Relaxed structures: P41212 SiO2(101) on R-3m Sr3V2O8(0001)

2 cells of SiO2(101) on 3 of Sr3V2O8(0001), with [010] along [10-10]; the film is strained by −1.1% and −2.5% in the plane and −0.2% along its normal. The learned potential PET-MAD placed the film on the substrate, for up to three pairs of terminations. DFT then relaxed up to 6 Å on each side of the interface, with the rest of the substrate held and the rest of the film rigid, and the same atoms of each slab alone.

The strained slab of P41212 SiO2(101) alone (80 O and 40 Si atoms), relaxed in r2SCAN+rVV10:
120
Lattice="0 9.6626 0 -8.3681 -4.8313 0 0 0 33.6" pbc="T T F"
O -4.366 -1.988 7.032
O -4.361 2.85 7.033
O -1.656 2.921 7.947
O -1.658 7.761 7.949
Si -3.305 2.545 8.098
Si -3.307 7.379 8.099
O -3.139 0.964 8.581
O -3.134 5.798 8.58
O -7.456 -2.47 8.725
O -8.251 -0.087 8.662
O -7.459 2.361 8.724
O -8.247 4.745 8.66
Si -7.012 -3.967 8.775
Si -7.016 0.864 8.777
Si -0.486 3.241 8.944
Si -0.487 8.075 8.944
O -5.65 0.36 9.279
O -5.646 5.19 9.275
O -3.675 -1.469 9.541
O -3.669 3.364 9.538
Si -4.011 0.085 9.567
Si -4.006 4.918 9.565
O -0.869 3.12 10.509
O -0.869 7.954 10.51
O -3.79 0.641 11.064
O -3.789 5.472 11.063
Si -0.399 2.899 12.041
Si -0.399 7.73 12.041
O -7.197 -1.561 12.059
O -7.197 3.27 12.059
Si -4.245 1.087 12.518
O -0.597 1.355 12.473
Si -4.245 5.918 12.518
O -0.597 6.186 12.473
O -4.693 -2.201 12.591
O -4.693 2.631 12.591
O -5.515 0.215 12.996
O -5.515 5.047 12.996
Si -5.962 -1.329 13.07
Si -5.962 3.502 13.07
O -1.235 3.771 13.116
O -1.235 8.602 13.116
Si -1.439 0.48 13.534
O -3.006 0.855 13.518
Si -1.439 5.312 13.534
O -3.006 5.686 13.518
O -6.442 -1.705 14.564
O -6.442 3.127 14.564
O -0.893 0.712 15.032
O -0.893 5.543 15.032
Si -5.893 -1.936 16.061
O -4.327 -1.562 16.075
Si -5.893 2.896 16.061
O -4.327 3.269 16.075
O -6.094 -3.477 16.482
Si -1.374 1.087 16.526
O -6.094 1.355 16.482
Si -1.374 5.918 16.526
O -1.822 2.631 16.6
O -1.822 7.462 16.6
O -2.644 0.215 17.005
O -2.644 5.047 17.005
Si -3.091 -1.329 17.079
O -6.733 -1.061 17.125
Si -3.091 3.502 17.079
O -6.733 3.771 17.125
Si -6.937 0.48 17.543
O -0.135 0.855 17.526
Si -6.937 5.312 17.543
O -0.135 5.686 17.526
O -3.572 -1.705 18.573
O -3.572 3.127 18.573
O -6.391 0.712 19.041
O -6.391 5.543 19.041
Si -3.023 2.896 20.07
O -1.457 3.269 20.084
Si -3.023 7.727 20.07
O -1.457 8.1 20.084
Si -6.872 -3.745 20.535
Si -6.872 1.087 20.535
O -3.224 1.355 20.49
O -3.224 6.186 20.49
O -7.32 -2.201 20.608
O -7.32 2.631 20.608
O -8.142 -4.616 21.014
O -8.142 0.215 21.014
O -3.862 -1.061 21.133
Si -0.221 3.502 21.087
O -3.862 3.771 21.133
Si -0.221 8.334 21.087
Si -4.065 0.483 21.552
O -5.638 0.851 21.556
Si -4.065 5.314 21.552
O -5.638 5.682 21.556
O -0.68 3.083 22.555
O -0.68 7.914 22.555
O -3.57 0.705 23.081
O -3.57 5.537 23.081
Si -0.448 2.58 24.061
Si -0.448 7.411 24.061
O -0.744 1.023 24.167
O -0.744 5.854 24.167
O -7.172 -1.987 24.344
O -7.172 2.844 24.344
Si -3.975 0.884 24.625
Si -3.975 5.715 24.625
Si -5.779 -1.474 24.751
Si -5.779 3.357 24.751
O -4.54 -2.417 24.864
O -5.396 0.039 24.865
O -4.54 2.414 24.864
O -5.396 4.871 24.865
O -1.3 3.461 25.061
O -1.3 8.293 25.061
Si -1.192 0.204 25.571
Si -1.192 5.036 25.571
O -2.844 0.563 25.666
O -2.844 5.395 25.666
O -0.235 0.491 26.738
O -0.235 5.322 26.738
